Relaxed structures: P-62m Pd2Si(10-10) on Immm Rb2PtS2(011)

4 cells of Pd2Si(10-10) on 4 of Rb2PtS2(011), with [1-213] along [100]; the film is strained by +2.1% and −3.7% in the plane and +1.3% along its normal. The learned potential PET-MAD placed the film on the substrate, for up to three pairs of terminations. DFT then relaxed up to 6 Å on each side of the interface, with the rest of the substrate held and the rest of the film rigid, and the same atoms of each slab alone.

The strained slab of P-62m Pd2Si(10-10) alone (72 Pd and 36 Si atoms), relaxed in r2SCAN+rVV10:
108
Lattice="-7.283 0 0 0 -12.191 0 0 0 28.8" pbc="T T F"
Pd -3.002 -11.706 6.627
Pd -4.809 -8.674 6.627
Pd -6.643 -5.61 6.627
Pd -1.169 -2.577 6.628
Si -5.309 -10.99 6.761
Si -7.111 -7.935 6.757
Si -1.668 -4.894 6.763
Si -3.472 -1.839 6.758
Pd -1.976 -9.127 7.045
Pd -5.62 -3.031 7.047
Pd -0.165 -12.178 7.066
Pd -3.806 -6.084 7.068
Pd -6.835 -9.803 8.206
Pd -1.366 -6.763 8.204
Pd -3.195 -3.707 8.205
Pd -5.01 -0.666 8.205
Si -1.644 -10.96 8.541
Si -3.452 -7.929 8.541
Si -5.286 -4.864 8.54
Si -7.096 -1.831 8.541
Pd -4.138 -10.332 8.927
Pd -5.946 -7.278 8.916
Pd -0.499 -4.237 8.928
Pd -2.307 -1.183 8.918
Pd -6.723 -11.787 10.17
Pd -1.271 -8.744 10.17
Pd -3.079 -5.691 10.17
Pd -4.912 -2.647 10.17
Si -6.091 -9.369 10.48
Si -0.623 -6.33 10.48
Si -2.449 -3.274 10.48
Si -4.266 -0.233 10.48
Pd -2.214 -11.305 10.839
Pd -4.036 -8.253 10.839
Pd -5.855 -5.209 10.839
Pd -0.395 -2.158 10.839
Pd -4.581 -10.571 12.356
Pd -0.075 -10.099 12.358
Si -2.421 -9.39 12.356
Pd -6.402 -7.523 12.356
Pd -1.896 -7.051 12.358
Si -4.241 -6.343 12.356
Pd -0.939 -4.475 12.356
Pd -3.717 -4.003 12.358
Si -6.062 -3.295 12.356
Pd -2.76 -1.428 12.356
Pd -5.538 -0.956 12.358
Si -0.6 -0.247 12.356
Pd -2.224 -11.311 13.854
Pd -4.045 -8.263 13.854
Pd -5.865 -5.215 13.854
Pd -0.403 -2.167 13.854
Si -6.088 -9.376 14.259
Si -0.626 -6.329 14.259
Si -2.447 -3.281 14.259
Si -4.267 -0.233 14.259
Pd -6.773 -11.814 14.582
Pd -1.311 -8.766 14.582
Pd -3.131 -5.718 14.582
Pd -4.952 -2.671 14.582
Pd -4.042 -10.291 15.803
Pd -5.862 -7.243 15.803
Pd -0.4 -4.196 15.803
Pd -2.221 -1.148 15.803
Si -1.538 -10.9 16.127
Si -3.359 -7.853 16.127
Si -5.179 -4.805 16.127
Si -7 -1.757 16.127
Pd -6.775 -9.788 16.53
Pd -1.313 -6.741 16.53
Pd -3.134 -3.693 16.53
Pd -4.955 -0.645 16.53
Pd -0.05 -12.118 17.956
Pd -2.812 -11.632 18.042
Si -5.155 -10.918 18
Pd -1.871 -9.071 17.956
Pd -4.632 -8.584 18.042
Si -6.976 -7.87 18
Pd -3.692 -6.023 17.956
Pd -6.453 -5.536 18.042
Si -1.514 -4.823 18
Pd -5.513 -2.975 17.956
Pd -0.991 -2.488 18.042
Si -3.334 -1.775 18
Pd -6.816 -9.812 19.446
Pd -1.353 -6.764 19.446
Pd -3.174 -3.716 19.446
Pd -4.995 -0.668 19.446
Si -1.575 -10.879 19.948
Si -3.396 -7.831 19.948
Si -5.216 -4.783 19.948
Si -7.037 -1.735 19.948
Pd -4.101 -10.309 20.255
Pd -5.922 -7.261 20.255
Pd -0.46 -4.213 20.255
Pd -2.281 -1.166 20.255
Pd -6.581 -11.729 21.457
Pd -1.119 -8.682 21.457
Pd -2.94 -5.634 21.457
Pd -4.761 -2.586 21.457
Si -6.037 -9.35 21.701
Si -0.575 -6.302 21.701
Si -2.395 -3.254 21.701
Si -4.216 -0.206 21.701
Pd -2.159 -11.263 22.13
Pd -3.98 -8.215 22.13
Pd -5.8 -5.167 22.13
Pd -0.338 -2.119 22.13
